Relaxed structures: K2HgSiTe4

The Si and Hg atoms of K2HgSiTe4 were arranged in different patterns on the sites that they share. All patterns used one cell of 16 atoms with 4 of these sites, and the atoms and the lattice relaxed.

K2HgSiTe4 (I-42m), relaxed in SOGGA (VASP):
{"group": "I-42m", "cell": {"a": 8.401, "c": 7.101}, "sites": [["Hg", "2a", 0, 0, 0], ["K", "4c", 0, 0.5, 0], ["Si", "2b", 0, 0, 0.5], ["Te", "8i", 0.1702, 0.1702, 0.7182]]}

K2HgSiTe4 (P4/nbm), P-42m order with 100% unlike pairs, relaxed in PBEsol (VASP):
{"group": "P4/nbm", "origin": 2, "cell": {"a": 8.411, "c": 7.261}, "sites": [["Hg", "2c", 0.25, 0.75, 0], ["K", "2a", 0.25, 0.25, 0], ["K", "2b", 0.25, 0.25, 0.5], ["Si", "2d", 0.25, 0.75, 0.5], ["Te", "8m", 0.0814, 0.5814, 0.2815]]}

K2HgSiTe4 (P4/nbm), P-42m order with 100% unlike pairs, relaxed in r2SCAN (VASP):
{"group": "P4/nbm", "origin": 2, "cell": {"a": 8.587, "c": 7.347}, "sites": [["Hg", "2c", 0.25, 0.75, 0], ["K", "2a", 0.25, 0.25, 0], ["K", "2b", 0.25, 0.25, 0.5], ["Si", "2d", 0.25, 0.75, 0.5], ["Te", "8m", 0.0855, 0.5855, 0.2822]]}

K2HgSiTe4 (P4/nbm), P-42m order with 100% unlike pairs, relaxed in SOGGA (VASP):
{"group": "P4/nbm", "origin": 2, "cell": {"a": 8.341, "c": 7.216}, "sites": [["Hg", "2c", 0.25, 0.75, 0], ["K", "2a", 0.25, 0.25, 0], ["K", "2b", 0.25, 0.25, 0.5], ["Si", "2d", 0.25, 0.75, 0.5], ["Te", "8m", 0.0802, 0.5802, 0.281]]}

K2HgSiTe4 (P42/mcm), P-42m order with 0% unlike pairs, relaxed in PBEsol (VASP):
{"group": "P4_2/mcm", "cell": {"a": 8.514, "c": 6.754}, "sites": [["Hg", "2d", 0.5, 0.5, 0.25], ["K", "4e", 0, 0.5, 0.25], ["Si", "2b", 0, 0, 0.25], ["Te", "4i", 0.163, 0.163, 0], ["Te", "4j", 0.3058, 0.3058, 0.5]]}

K2HgSiTe4 (P42/mcm), P-42m order with 0% unlike pairs, relaxed in r2SCAN (VASP):
{"group": "P4_2/mcm", "cell": {"a": 8.683, "c": 6.852}, "sites": [["Hg", "2d", 0.5, 0.5, 0.25], ["K", "4e", 0, 0.5, 0.25], ["Si", "2b", 0, 0, 0.25], ["Te", "4i", 0.158, 0.158, 0], ["Te", "4j", 0.3094, 0.3094, 0.5]]}

K2HgSiTe4 (P42/mcm), P-42m order with 0% unlike pairs, relaxed in SOGGA (VASP):
{"group": "P4_2/mcm", "cell": {"a": 8.446, "c": 6.709}, "sites": [["Hg", "2d", 0.5, 0.5, 0.25], ["K", "4e", 0, 0.5, 0.25], ["Si", "2b", 0, 0, 0.25], ["Te", "4i", 0.1643, 0.1643, 0], ["Te", "4j", 0.3046, 0.3046, 0.5]]}
